Relaxed structures from a DFT study of interstitial K at the extrinsic stacking fault on (111) in Ge (Fd-3m)

They can include metastable forms, forms that only their symmetry keeps from distorting, and reference structures, such as a clean host or a free molecule. Many lattices were held, and may come from another functional. Learned potentials proposed many of the starting structures, and made any amorphous part.

A periodic cell with the fault and a point defect at one site (168 Ge and 1 K atoms, charge +1), relaxed in r2SCAN:
169
Lattice="12.0491 -6.9566 0 0 13.9131 0 0 0 22.9983" pbc="T T T"
Ge 6.026 -3.48 2.434
Ge 10.043 -3.475 2.433
Ge 0.003 0 2.434
Ge 4.017 -0.012 2.423
Ge 8.03 0.001 2.433
Ge 12.039 0.006 2.423
Ge 2.007 3.478 2.429
Ge 6.026 3.478 2.429
Ge 10.04 3.481 2.433
Ge 4.017 6.959 2.429
Ge 8.044 6.963 2.423
Ge 2.007 10.432 2.434
Ge 8.038 -4.635 3.246
Ge 6.025 -1.163 3.246
Ge 10.038 -1.156 3.246
Ge 0 2.319 3.244
Ge 4.017 2.306 3.224
Ge 8.034 2.319 3.243
Ge 12.046 2.321 3.246
Ge 1.997 5.805 3.224
Ge 6.037 5.805 3.224
Ge 10.045 5.8 3.246
Ge 4.017 9.277 3.244
Ge 2.009 12.75 3.246
Ge 8.039 -4.635 5.702
Ge 12.044 -4.641 5.697
Ge 6.024 -1.166 5.701
Ge 10.035 -1.156 5.702
Ge 4.016 2.284 5.673
Ge 8.038 2.316 5.697
Ge 12.043 2.322 5.702
Ge 1.977 5.815 5.673
Ge 6.055 5.815 5.673
Ge 10.047 5.8 5.702
Ge 4.016 9.281 5.697
Ge 2.008 12.747 5.702
Ge 4.017 4.638 6.355
Ge 10.041 -5.797 6.529
Ge 4.017 -2.318 6.529
Ge 8.033 -2.319 6.528
Ge 12.038 -2.323 6.514
Ge 1.999 1.152 6.514
Ge 6.035 1.153 6.514
Ge 10.042 1.16 6.53
Ge 8.045 4.633 6.514
Ge 2.007 8.129 6.514
Ge 6.027 8.129 6.514
Ge 0.001 11.594 6.528
Ge 4.016 4.639 8.778
Ge 10.051 -5.791 9.009
Ge 8.032 -2.318 9.008
Ge 12.008 -2.32 8.991
Ge 1.986 1.126 8.991
Ge 6.047 1.126 8.991
Ge 10.032 1.165 9.01
Ge 8.073 4.636 8.991
Ge 1.99 8.153 8.991
Ge 6.043 8.153 8.991
Ge 0 11.595 9.008
Ge 4.017 11.584 9.01
Ge 8.05 -4.627 9.835
Ge 6.024 -1.18 9.835
Ge 10.021 -1.149 9.835
Ge 4.015 2.228 9.778
Ge 0.005 2.322 9.839
Ge 8.026 2.322 9.839
Ge 12.03 2.329 9.835
Ge 1.928 5.843 9.779
Ge 6.102 5.843 9.777
Ge 10.058 5.808 9.835
Ge 4.016 9.269 9.839
Ge 2.008 12.733 9.835
K 4.014 4.639 11.475
Ge 12.017 -4.655 12.297
Ge 8.05 -4.601 12.29
Ge 6.046 -1.191 12.29
Ge 10.001 -1.161 12.29
Ge 8.064 2.302 12.298
Ge 12.031 2.355 12.29
Ge 10.08 5.796 12.29
Ge 4.016 9.314 12.298
Ge 1.986 12.722 12.29
Ge 4.016 2.096 12.371
Ge 1.813 5.91 12.372
Ge 6.218 5.91 12.37
Ge 10.042 -3.46 13.134
Ge 0.015 -0.007 13.134
Ge 8.016 -0.007 13.134
Ge 10.038 3.497 13.134
Ge 1.993 10.425 13.134
Ge 6.038 10.426 13.134
Ge 4.015 -0.168 13.185
Ge 11.902 0.085 13.185
Ge 1.936 3.438 13.184
Ge 6.094 3.438 13.183
Ge 4.015 7.039 13.184
Ge 8.177 7.041 13.184
Ge 10.041 -3.474 15.615
Ge 0.004 0 15.615
Ge 8.027 0 15.615
Ge 1.991 3.47 15.646
Ge 6.04 3.47 15.646
Ge 10.039 3.483 15.615
Ge 4.015 6.976 15.646
Ge 2.005 10.432 15.615
Ge 6.026 10.432 15.615
Ge 4.016 -0.026 15.651
Ge 12.025 0.014 15.651
Ge 8.055 6.971 15.651
Ge 8.036 -4.623 16.45
Ge 6.034 -1.169 16.45
Ge 10.027 -1.162 16.449
Ge 4.016 2.311 16.431
Ge 12.045 2.333 16.45
Ge 2.001 5.802 16.432
Ge 6.032 5.803 16.431
Ge 10.054 5.795 16.449
Ge 1.999 12.744 16.45
Ge 12.037 -4.644 16.451
Ge 8.045 2.313 16.451
Ge 4.016 9.29 16.451
Ge 8.034 -4.632 18.903
Ge 12.043 -4.641 18.901
Ge 6.028 -1.163 18.902
Ge 10.035 -1.161 18.902
Ge 4.016 2.315 18.889
Ge 8.038 2.316 18.901
Ge 12.047 2.324 18.902
Ge 2.003 5.8 18.89
Ge 6.028 5.8 18.889
Ge 10.046 5.796 18.902
Ge 4.016 9.282 18.902
Ge 2.004 12.751 18.902
Ge 4.016 -2.316 19.713
Ge 8.032 -2.318 19.721
Ge 12.047 -2.319 19.706
Ge 2.007 1.159 19.706
Ge 6.026 1.159 19.706
Ge 10.043 1.159 19.712
Ge 4.017 4.639 19.696
Ge 8.035 4.638 19.706
Ge 2.008 8.119 19.706
Ge 6.025 8.118 19.706
Ge 10.039 8.115 19.712
Ge 0 11.595 19.721
Ge 10.044 -5.795 22.164
Ge 8.033 -2.318 22.171
Ge 2.009 1.159 22.161
Ge 6.024 1.159 22.161
Ge 10.038 1.161 22.164
Ge -0.001 4.639 22.161
Ge 4.016 4.638 22.155
Ge 8.033 4.639 22.161
Ge 2.007 8.116 22.161
Ge 6.026 8.116 22.161
Ge 0 11.595 22.171
Ge 4.016 11.592 22.164
Ge 6.025 -3.479 22.978
Ge 10.043 -3.477 22.978
Ge 0.002 0.002 22.978
Ge 4.017 -0.003 22.97
Ge 8.031 0.002 22.978
Ge 12.046 0.003 22.97
Ge 2.009 3.479 22.971
Ge 6.025 3.479 22.972
Ge 10.04 3.48 22.977
Ge 4.017 6.957 22.971
Ge 8.037 6.959 22.97
Ge 2.008 10.434 22.978

A periodic cell with the fault and a point defect at one site (168 Ge and 1 K atoms, charge +1), relaxed in r2SCAN:
169
Lattice="12.0491 -6.9566 0 0 13.9131 0 0 0 22.9983" pbc="T T T"
K 4.015 2.319 0.802
Ge 10.024 -3.468 2.444
Ge 0.006 0.004 2.441
Ge 8.026 0.004 2.441
Ge 12.032 0.008 2.445
Ge 10.057 3.489 2.443
Ge 4.016 6.949 2.441
Ge 8.049 6.966 2.444
Ge 2.008 10.415 2.444
Ge 6.022 10.416 2.445
Ge 4.016 -0.087 2.502
Ge 1.932 3.522 2.503
Ge 6.1 3.522 2.502
Ge 8.032 -4.637 3.265
Ge 12.01 -4.64 3.286
Ge 6.046 -1.191 3.286
Ge 10.031 -1.153 3.266
Ge 8.072 2.317 3.285
Ge 1.992 5.832 3.287
Ge 6.042 5.832 3.286
Ge 10.05 5.803 3.265
Ge 0 9.275 3.264
Ge 4.016 9.265 3.266
Ge 1.986 12.722 3.286
Ge 4.018 2.32 3.497
Ge 8.031 -4.638 5.724
Ge 12.036 -4.637 5.741
Ge 6.028 -1.171 5.741
Ge 10.037 -1.158 5.725
Ge 8.043 2.319 5.74
Ge 12.048 2.319 5.723
Ge 2.001 5.806 5.741
Ge 6.029 5.807 5.741
Ge 10.041 5.799 5.724
Ge 4.014 9.271 5.725
Ge 2.002 12.742 5.74
Ge 4.016 2.318 5.9
Ge 8.038 -2.324 6.556
Ge 12.043 -2.316 6.552
Ge 1.977 1.141 6.583
Ge 6.056 1.141 6.585
Ge 10.048 1.157 6.555
Ge 8.037 4.641 6.551
Ge 12.041 4.633 6.554
Ge 4.016 4.673 6.584
Ge 2.005 8.124 6.555
Ge 6.025 8.124 6.555
Ge 10.032 8.114 6.555
Ge 4.015 11.587 6.552
Ge 8.034 -2.32 9.031
Ge 12.046 -2.317 9.029
Ge 10.043 1.159 9.031
Ge 8.034 4.639 9.029
Ge 12.045 4.636 9.03
Ge 2.006 8.119 9.031
Ge 6.024 8.119 9.031
Ge 10.037 8.116 9.03
Ge 4.015 11.592 9.029
Ge 1.996 1.153 9.054
Ge 6.035 1.152 9.055
Ge 4.015 4.651 9.055
Ge 10.039 -1.159 9.847
Ge 4.015 2.318 9.846
Ge 12.047 2.319 9.846
Ge 10.04 5.798 9.846
Ge 4.014 9.274 9.847
Ge 8.03 9.275 9.846
Ge 12.039 -4.634 9.853
Ge 6.023 -1.169 9.854
Ge 8.039 2.323 9.853
Ge 1.999 5.802 9.854
Ge 6.03 5.802 9.853
Ge 2.005 12.745 9.853
Ge 8.033 -4.636 12.295
Ge 12.046 -4.631 12.3
Ge 6.023 -1.163 12.302
Ge 10.039 -1.156 12.296
Ge 4.016 2.32 12.298
Ge 8.037 2.324 12.301
Ge 2.003 5.799 12.301
Ge 6.03 5.799 12.301
Ge 10.044 5.8 12.295
Ge 0 9.277 12.294
Ge 4.017 9.274 12.297
Ge 2.01 12.75 12.3
Ge 10.036 -3.474 13.113
Ge 0.003 0.003 13.106
Ge 4.015 0 13.115
Ge 8.029 0.003 13.107
Ge 12.044 0.004 13.112
Ge 2.007 3.479 13.115
Ge 6.024 3.479 13.114
Ge 10.045 3.482 13.112
Ge 4.016 6.953 13.107
Ge 8.037 6.96 13.112
Ge 2.008 10.43 13.112
Ge 6.024 10.43 13.113
Ge 10.035 -3.473 15.586
Ge 0.007 0.005 15.58
Ge 4.016 0.001 15.591
Ge 8.026 0.005 15.581
Ge 12.043 0.004 15.586
Ge 2.008 3.479 15.592
Ge 6.025 3.479 15.591
Ge 10.047 3.483 15.585
Ge 4.017 6.95 15.581
Ge 8.039 6.961 15.586
Ge 2.009 10.429 15.586
Ge 6.024 10.429 15.587
Ge 8.034 -4.636 16.409
Ge 12.044 -4.632 16.398
Ge 6.025 -1.164 16.399
Ge 10.031 -1.152 16.395
Ge 4.017 2.32 16.413
Ge 8.039 2.324 16.398
Ge 2.003 5.801 16.399
Ge 6.032 5.801 16.398
Ge 10.052 5.805 16.394
Ge 0.001 9.277 16.408
Ge 4.017 9.265 16.395
Ge 2.009 12.748 16.398
Ge 10.023 -1.148 18.845
Ge 10.059 5.808 18.844
Ge 4.016 9.255 18.845
Ge 8.032 -4.637 18.864
Ge 12.037 -4.634 18.851
Ge 6.029 -1.171 18.852
Ge 4.017 2.319 18.871
Ge 8.046 2.322 18.851
Ge 2 5.807 18.851
Ge 6.033 5.807 18.851
Ge 0.001 9.276 18.863
Ge 2.005 12.742 18.851
Ge 12.029 -2.306 19.641
Ge 1.994 1.152 19.648
Ge 6.041 1.151 19.649
Ge 4.018 4.655 19.649
Ge 8.054 4.65 19.64
Ge 4.017 11.571 19.641
Ge 10.039 -5.794 19.683
Ge 8.033 -2.321 19.684
Ge 10.045 1.163 19.683
Ge 2.005 8.118 19.683
Ge 6.029 8.118 19.683
Ge 0.001 11.592 19.682
Ge 10.042 -5.781 22.142
Ge 8.018 -2.326 22.143
Ge 11.906 -2.236 22.087
Ge 1.936 1.118 22.09
Ge 6.096 1.118 22.091
Ge 10.04 1.175 22.143
Ge 4.016 4.721 22.09
Ge 8.175 4.72 22.087
Ge 1.995 8.107 22.143
Ge 6.037 8.107 22.143
Ge 4.016 11.43 22.088
Ge 0.014 11.587 22.142
Ge 4.017 -0.219 22.897
Ge 1.818 3.589 22.897
Ge 6.215 3.589 22.897
Ge 10.005 -3.481 22.982
Ge 8.065 -0.019 22.976
Ge 12.033 0.034 22.983
Ge 10.079 3.476 22.981
Ge 12.017 6.938 22.976
Ge 4.016 6.993 22.976
Ge 8.049 6.99 22.981
Ge 1.988 10.404 22.982
Ge 6.046 10.404 22.983

A periodic cell with the fault and a point defect at one site (168 Ge and 1 K atoms, charge +1), relaxed in r2SCAN:
169
Lattice="12.0491 -6.9566 0 0 13.9131 0 0 0 22.9983" pbc="T T T"
Ge 6.04 -3.468 -0.001
Ge 10.044 -3.495 -0.001
Ge 10.041 3.462 -0.001
Ge 0.017 6.964 -0.001
Ge 8.019 6.963 -0.001
Ge 1.996 10.445 -0.001
Ge 4.018 -0.083 0.052
Ge 8.177 -0.082 0.055
Ge 1.938 3.52 0.053
Ge 6.097 3.52 0.053
Ge 11.908 6.874 0.054
Ge 4.018 7.122 0.055
Ge 6.028 -3.478 2.458
Ge 10.039 -3.481 2.458
Ge 4.017 -0.017 2.494
Ge 8.054 -0.012 2.501
Ge 1.994 3.486 2.494
Ge 6.04 3.487 2.494
Ge 10.044 3.476 2.458
Ge 12.029 6.945 2.501
Ge 0.002 6.959 2.458
Ge 4.018 6.981 2.501
Ge 8.033 6.96 2.458
Ge 2.005 10.434 2.458
Ge 8.034 -4.637 3.277
Ge 12.038 -4.64 3.29
Ge 6.035 -1.168 3.291
Ge 10.061 -1.17 3.296
Ge 4.017 2.319 3.272
Ge 8.046 2.317 3.291
Ge 2.006 5.809 3.29
Ge 6.03 5.81 3.29
Ge 10.023 5.787 3.296
Ge 0.001 9.275 3.276
Ge 4.017 9.298 3.296
Ge 2.001 12.744 3.29
Ge 8.032 -4.637 5.732
Ge 12.044 -4.641 5.743
Ge 6.03 -1.161 5.743
Ge 10.05 -1.165 5.746
Ge 4.016 2.319 5.729
Ge 8.037 2.315 5.743
Ge 2.009 5.803 5.743
Ge 6.023 5.804 5.743
Ge 10.03 5.792 5.746
Ge 0 9.276 5.732
Ge 4.016 9.287 5.745
Ge 2.002 12.751 5.743
Ge 4.017 -2.311 6.56
Ge 8.039 -2.321 6.554
Ge 2.008 1.16 6.551
Ge 6.025 1.16 6.551
Ge 10.047 1.156 6.554
Ge 0.006 4.635 6.56
Ge 4.017 4.639 6.55
Ge 8.027 4.635 6.56
Ge 12.043 4.635 6.554
Ge 2.009 8.123 6.553
Ge 6.024 8.124 6.554
Ge 10.036 8.113 6.554
Ge 4.016 -2.316 9.034
Ge 8.035 -2.32 9.028
Ge 2.007 1.16 9.028
Ge 6.024 1.16 9.028
Ge 10.044 1.158 9.028
Ge 0.001 4.638 9.034
Ge 4.016 4.639 9.028
Ge 8.03 4.637 9.034
Ge 12.045 4.636 9.028
Ge 2.007 8.121 9.027
Ge 6.024 8.121 9.027
Ge 10.036 8.114 9.027
Ge 8.031 -4.638 9.845
Ge 12.044 -4.641 9.84
Ge 6.027 -1.16 9.841
Ge 10.04 -1.16 9.845
Ge 4.015 2.319 9.844
Ge 8.034 2.316 9.841
Ge 12.047 2.319 9.845
Ge 2.008 5.802 9.84
Ge 6.021 5.802 9.84
Ge 10.038 5.797 9.844
Ge 4.015 9.277 9.844
Ge 2.002 12.753 9.84
Ge 8.032 -4.637 12.294
Ge 12.04 -4.64 12.288
Ge 6.031 -1.164 12.289
Ge 10.04 -1.158 12.294
Ge 4.016 2.32 12.296
Ge 8.041 2.317 12.289
Ge 2.006 5.807 12.288
Ge 6.026 5.807 12.288
Ge 10.041 5.798 12.294
Ge 0 9.276 12.293
Ge 4.016 9.276 12.294
Ge 2.001 12.749 12.288
Ge 12.047 -6.956 13.112
Ge 10.036 -3.476 13.11
Ge 4.015 -0.013 13.087
Ge 8.032 0 13.113
Ge 12.044 0.003 13.109
Ge 1.995 3.486 13.087
Ge 6.035 3.485 13.087
Ge 10.044 3.48 13.11
Ge 4.015 6.958 13.112
Ge 8.035 6.959 13.11
Ge 2.007 10.431 13.11
Ge 6.023 10.431 13.11
Ge 10.032 -3.475 15.586
Ge 4.016 -0.036 15.558
Ge 8.036 -0.002 15.59
Ge 12.041 0.005 15.585
Ge 1.976 3.496 15.558
Ge 6.055 3.496 15.557
Ge 10.047 3.482 15.586
Ge 4.015 6.961 15.59
Ge 8.039 6.961 15.586
Ge 12.044 6.954 15.59
Ge 2.006 10.427 15.586
Ge 6.024 10.427 15.586
Ge 4.016 2.319 16.24
Ge 8.032 -4.638 16.416
Ge 12.037 -4.637 16.4
Ge 6.03 -1.17 16.401
Ge 10.042 -1.16 16.416
Ge 8.045 2.319 16.4
Ge 2.002 5.808 16.4
Ge 6.03 5.808 16.4
Ge 10.039 5.797 16.415
Ge 0 9.276 16.415
Ge 4.016 9.278 16.416
Ge 2.002 12.743 16.4
Ge 4.016 2.319 18.644
Ge 8.032 -4.638 18.875
Ge 12.01 -4.634 18.855
Ge 6.04 -1.195 18.855
Ge 10.049 -1.165 18.874
Ge 8.071 2.322 18.855
Ge 1.986 5.828 18.855
Ge 6.047 5.828 18.855
Ge 10.032 5.792 18.874
Ge 0 9.275 18.875
Ge 4.016 9.285 18.874
Ge 1.992 12.718 18.855
Ge 1.933 1.116 19.638
Ge 6.101 1.115 19.64
Ge 4.017 4.726 19.639
Ge 4.017 -2.313 19.701
Ge 8.049 -2.328 19.697
Ge 10.057 1.15 19.697
Ge 0.005 4.635 19.7
Ge 8.028 4.635 19.7
Ge 12.033 4.628 19.696
Ge 2.009 8.135 19.697
Ge 6.025 8.135 19.697
Ge 10.025 8.106 19.696
K 4.017 2.32 21.339
Ge 8.051 -2.352 22.158
Ge 12.019 -2.301 22.164
Ge 1.818 1.049 22.241
Ge 6.215 1.049 22.243
Ge 10.08 1.161 22.157
Ge 12.033 4.604 22.157
Ge 8.065 4.656 22.163
Ge 4.017 4.858 22.242
Ge 1.989 8.147 22.157
Ge 6.046 8.148 22.157
Ge 10.004 8.118 22.157
Ge 4.018 11.557 22.164

A periodic cell with the fault and a point defect at one site (168 Ge and 1 K atoms, charge +1), relaxed in r2SCAN:
169
Lattice="12.0491 -6.9566 0 0 13.9131 0 0 0 22.9983" pbc="T T T"
Ge 6.005 -3.468 2.408
Ge 10.038 -3.475 2.424
Ge 0 -0.001 2.435
Ge 4.02 0 2.424
Ge 8.032 0 2.426
Ge 2.01 3.482 2.423
Ge 6.043 3.489 2.408
Ge 10.039 3.474 2.423
Ge -0.001 6.934 2.409
Ge 4.016 6.956 2.426
Ge 8.028 6.957 2.423
Ge 2.009 10.43 2.424
Ge 8.012 -4.626 3.205
Ge 2.013 -1.162 3.24
Ge 6.026 -1.156 3.246
Ge 10.037 -1.16 3.245
Ge 0 2.323 3.239
Ge 4.036 2.331 3.205
Ge 8.035 2.317 3.245
Ge 2.012 5.796 3.246
Ge 6.024 5.801 3.245
Ge 10.037 5.795 3.24
Ge 0 9.252 3.205
Ge 4.014 9.273 3.245
Ge 7.926 -4.577 5.65
Ge 12.048 -4.603 5.694
Ge 2.036 -1.176 5.695
Ge 10.032 -1.169 5.704
Ge 6.019 -1.148 5.704
Ge 8.044 2.317 5.704
Ge 4.12 2.379 5.65
Ge 2.015 5.787 5.704
Ge 6.028 5.808 5.703
Ge 10.01 5.781 5.695
Ge -0.001 9.154 5.65
Ge 4.003 9.274 5.704
Ge 9.892 -5.71 6.478
Ge 4.031 -2.327 6.538
Ge 8.018 -2.297 6.537
Ge 10.028 1.137 6.537
Ge 2.155 1.245 6.479
Ge 6.05 1.161 6.537
Ge 8.017 4.629 6.538
Ge 0 4.656 6.538
Ge 4.03 4.66 6.537
Ge 2.02 8.093 6.537
Ge 5.998 8.117 6.537
Ge 0 11.424 6.479
K 12.047 -6.956 7.778
Ge 4.03 -2.326 9.018
Ge 8.017 -2.296 9.018
Ge 10.028 1.136 9.018
Ge 6.05 1.162 9.018
Ge 8.018 4.63 9.018
Ge -0.001 4.655 9.018
Ge 4.03 4.66 9.018
Ge 2.019 8.093 9.018
Ge 5.997 8.118 9.018
Ge 9.892 -5.711 9.078
Ge 2.155 1.245 9.078
Ge 0 11.424 9.078
Ge 7.926 -4.577 9.903
Ge 12.047 -4.603 9.862
Ge 2.036 -1.176 9.862
Ge 10.032 -1.17 9.851
Ge 6.018 -1.147 9.85
Ge 12.048 2.198 9.904
Ge 8.044 2.317 9.851
Ge 4.12 2.379 9.904
Ge 2.014 5.787 9.851
Ge 6.028 5.808 9.85
Ge 10.01 5.781 9.862
Ge 4.002 9.274 9.85
Ge 8.012 -4.625 12.344
Ge 2.013 -1.161 12.312
Ge 6.026 -1.155 12.305
Ge 10.037 -1.16 12.305
Ge 0 2.324 12.312
Ge 4.037 2.332 12.344
Ge 8.036 2.318 12.305
Ge 2.011 5.797 12.305
Ge 6.024 5.802 12.305
Ge 10.038 5.795 12.312
Ge 0 9.252 12.344
Ge 4.014 9.274 12.305
Ge 6.005 -3.467 13.145
Ge 10.037 -3.475 13.13
Ge 0 0 13.12
Ge 4.021 0.002 13.13
Ge 8.032 0.001 13.128
Ge 2.011 3.482 13.131
Ge 6.042 3.489 13.145
Ge 10.039 3.474 13.131
Ge -0.001 6.935 13.145
Ge 4.015 6.957 13.128
Ge 8.027 6.958 13.13
Ge 2.009 10.43 13.131
Ge 6.016 -3.474 15.618
Ge 10.039 -3.479 15.608
Ge 0 0 15.599
Ge 4.016 0.001 15.609
Ge 8.032 0 15.606
Ge 2.009 3.478 15.609
Ge 6.032 3.483 15.618
Ge 10.041 3.477 15.609
Ge -0.001 6.948 15.619
Ge 4.016 6.956 15.606
Ge 8.032 6.958 15.608
Ge 2.007 10.434 15.609
Ge 8.03 -4.636 16.425
Ge 2.007 -1.158 16.422
Ge 6.025 -1.155 16.429
Ge 10.037 -1.161 16.429
Ge 0 2.318 16.422
Ge 4.02 2.321 16.425
Ge 8.036 2.317 16.43
Ge 2.012 5.795 16.429
Ge 6.025 5.802 16.429
Ge 10.042 5.798 16.422
Ge 0 9.272 16.426
Ge 4.013 9.274 16.429
Ge 8.032 -4.638 18.882
Ge 2.005 -1.158 18.878
Ge 6.024 -1.158 18.884
Ge 10.039 -1.161 18.884
Ge -0.001 2.315 18.878
Ge 4.016 2.318 18.882
Ge 8.034 2.318 18.884
Ge 2.009 5.796 18.884
Ge 6.024 5.799 18.883
Ge 10.043 5.799 18.878
Ge -0.001 9.275 18.882
Ge 4.014 9.274 18.884
Ge 10.041 -5.797 19.695
Ge 4.013 -2.317 19.688
Ge 8.031 -2.319 19.696
Ge 2.008 1.159 19.696
Ge 6.025 1.161 19.696
Ge 10.041 1.159 19.696
Ge 0 4.634 19.689
Ge 4.017 4.638 19.696
Ge 8.036 4.64 19.688
Ge 2.007 8.115 19.696
Ge 6.024 8.117 19.696
Ge 0 11.595 19.696
Ge 4.009 -2.315 22.143
Ge -0.001 4.629 22.143
Ge 8.04 4.642 22.143
Ge 10.042 -5.798 22.153
Ge 8.029 -2.318 22.152
Ge 2.007 1.159 22.153
Ge 6.026 1.161 22.152
Ge 10.041 1.156 22.152
Ge 4.018 4.638 22.152
Ge 2.006 8.113 22.152
Ge 6.022 8.118 22.151
Ge 0 11.595 22.153
Ge 6.014 -3.472 22.955
Ge 10.039 -3.479 22.964
Ge 0 0 22.973
Ge 4.017 0.002 22.964
Ge 8.033 0 22.967
Ge 2.01 3.478 22.964
Ge 6.035 3.484 22.955
Ge 10.042 3.477 22.964
Ge 0 6.945 22.955
Ge 4.016 6.957 22.967
Ge 8.032 6.958 22.964
Ge 2.007 10.433 22.964

A periodic cell with the fault and a point defect at one site (168 Ge and 1 K atoms, charge +1), relaxed in r2SCAN:
169
Lattice="12.0491 -6.9566 0 0 13.9131 0 0 0 22.9983" pbc="T T T"
Ge 12.044 -6.949 2.424
Ge 6.026 -3.475 2.424
Ge 10.022 -3.461 2.41
Ge 4.016 0.007 2.433
Ge 8.036 0.007 2.423
Ge 2.005 3.489 2.423
Ge 6.026 3.489 2.423
Ge 10.058 3.496 2.41
Ge 4.015 6.942 2.41
Ge -0.001 6.963 2.427
Ge 8.032 6.964 2.427
Ge 2.005 10.438 2.423
Ge 8.03 -4.633 3.246
Ge 12.03 -4.619 3.204
Ge 2.005 -1.154 3.239
Ge 6.028 -1.154 3.239
Ge 10.041 -1.149 3.246
Ge 4.016 2.33 3.238
Ge 8.052 2.337 3.204
Ge 2.005 5.803 3.246
Ge 6.028 5.803 3.246
Ge 10.04 5.808 3.246
Ge 0.002 9.28 3.246
Ge 4.016 9.26 3.205
Ge 11.943 -4.57 5.65
Ge 8.138 2.387 5.65
Ge 6.052 -1.17 5.693
Ge 10.034 -1.141 5.704
Ge 4.016 2.359 5.692
Ge 2 5.792 5.704
Ge 6.032 5.793 5.704
Ge 10.046 5.816 5.704
Ge 4.015 9.16 5.65
Ge 0.012 9.281 5.704
Ge 8.019 9.28 5.704
Ge 1.98 12.744 5.694
Ge 8.047 -2.32 6.539
Ge 12.034 -2.289 6.538
Ge 10.068 1.168 6.538
Ge 1.86 1.252 6.478
Ge 6.173 1.252 6.478
Ge 12.036 4.637 6.538
Ge 4.017 4.661 6.538
Ge 8.048 4.667 6.538
Ge 1.996 8.098 6.538
Ge 6.037 8.099 6.538
Ge 10.014 8.125 6.538
Ge 4.017 11.43 6.479
K 4.017 0.007 7.78
Ge 8.047 -2.321 9.018
Ge 12.034 -2.289 9.018
Ge 10.068 1.168 9.018
Ge 12.035 4.636 9.018
Ge 4.017 4.661 9.018
Ge 8.048 4.667 9.018
Ge 1.996 8.098 9.018
Ge 6.037 8.098 9.018
Ge 10.014 8.124 9.018
Ge 1.86 1.252 9.078
Ge 6.173 1.252 9.078
Ge 4.017 11.43 9.078
Ge 11.943 -4.57 9.904
Ge 6.053 -1.17 9.862
Ge 10.034 -1.141 9.852
Ge 4.015 2.359 9.862
Ge 8.138 2.387 9.904
Ge 2 5.793 9.852
Ge 6.032 5.793 9.852
Ge 10.046 5.815 9.852
Ge 4.015 9.16 9.904
Ge 0.012 9.28 9.852
Ge 8.019 9.28 9.852
Ge 1.979 12.743 9.862
Ge 8.031 -4.632 12.306
Ge 12.031 -4.619 12.345
Ge 2.005 -1.154 12.312
Ge 6.029 -1.154 12.312
Ge 10.042 -1.149 12.306
Ge 4.017 2.332 12.312
Ge 8.052 2.337 12.345
Ge 2.006 5.804 12.306
Ge 6.028 5.805 12.306
Ge 10.04 5.807 12.306
Ge 0.002 9.281 12.306
Ge 4.017 9.261 12.345
Ge 12.044 -6.949 13.13
Ge 6.026 -3.476 13.13
Ge 10.023 -3.461 13.145
Ge 4.016 0.008 13.118
Ge 8.038 0.008 13.13
Ge 2.005 3.49 13.13
Ge 6.028 3.49 13.13
Ge 10.058 3.495 13.146
Ge 4.016 6.944 13.145
Ge 0 6.964 13.129
Ge 8.033 6.964 13.129
Ge 2.006 10.438 13.13
Ge 12.048 -6.949 15.608
Ge 6.023 -3.472 15.608
Ge 10.032 -3.467 15.619
Ge 4.016 0.007 15.597
Ge 8.033 0.008 15.609
Ge 2.006 3.485 15.609
Ge 6.025 3.485 15.608
Ge 10.048 3.49 15.619
Ge -0.001 6.963 15.607
Ge 4.016 6.955 15.619
Ge 8.032 6.964 15.607
Ge 2.008 10.441 15.609
Ge 8.029 -4.632 16.43
Ge 12.046 -4.629 16.425
Ge 2.01 -1.151 16.421
Ge 6.023 -1.151 16.42
Ge 10.041 -1.148 16.43
Ge 4.016 2.324 16.421
Ge 8.036 2.328 16.425
Ge 2.005 5.802 16.43
Ge 6.028 5.802 16.43
Ge 10.041 5.808 16.43
Ge 0.004 9.281 16.43
Ge 4.016 9.28 16.425
Ge 8.029 -4.632 18.884
Ge 12.047 -4.631 18.882
Ge 2.01 -1.152 18.877
Ge 6.021 -1.152 18.876
Ge 10.04 -1.151 18.884
Ge 4.015 2.322 18.876
Ge 8.032 2.326 18.882
Ge 2.005 5.802 18.884
Ge 6.025 5.802 18.884
Ge 10.04 5.806 18.884
Ge 0.001 9.281 18.884
Ge 4.015 9.281 18.882
Ge 10.04 -5.789 19.697
Ge 4.016 -2.312 19.694
Ge 8.029 -2.31 19.688
Ge 12.047 -2.312 19.697
Ge 2.008 1.166 19.694
Ge 6.024 1.166 19.694
Ge 10.041 1.168 19.697
Ge 4.016 4.64 19.688
Ge 8.034 4.644 19.697
Ge 2.009 8.121 19.697
Ge 6.023 8.121 19.697
Ge 0.003 11.603 19.689
Ge 8.026 -2.309 22.143
Ge 4.015 4.638 22.143
Ge 0.005 11.604 22.143
Ge 10.038 -5.789 22.153
Ge 4.015 -2.312 22.152
Ge 12.046 -2.312 22.152
Ge 2.008 1.166 22.152
Ge 6.023 1.166 22.152
Ge 10.041 1.168 22.153
Ge 8.034 4.645 22.153
Ge 2.008 8.12 22.153
Ge 6.023 8.12 22.153
Ge 6.023 -3.472 22.965
Ge 10.031 -3.466 22.956
Ge -0.001 0.008 22.965
Ge 4.016 0.007 22.971
Ge 8.032 0.008 22.964
Ge 2.007 3.485 22.964
Ge 6.025 3.485 22.964
Ge 10.05 3.49 22.956
Ge -0.001 6.964 22.969
Ge 4.016 6.953 22.956
Ge 8.032 6.964 22.968
Ge 2.008 10.441 22.964
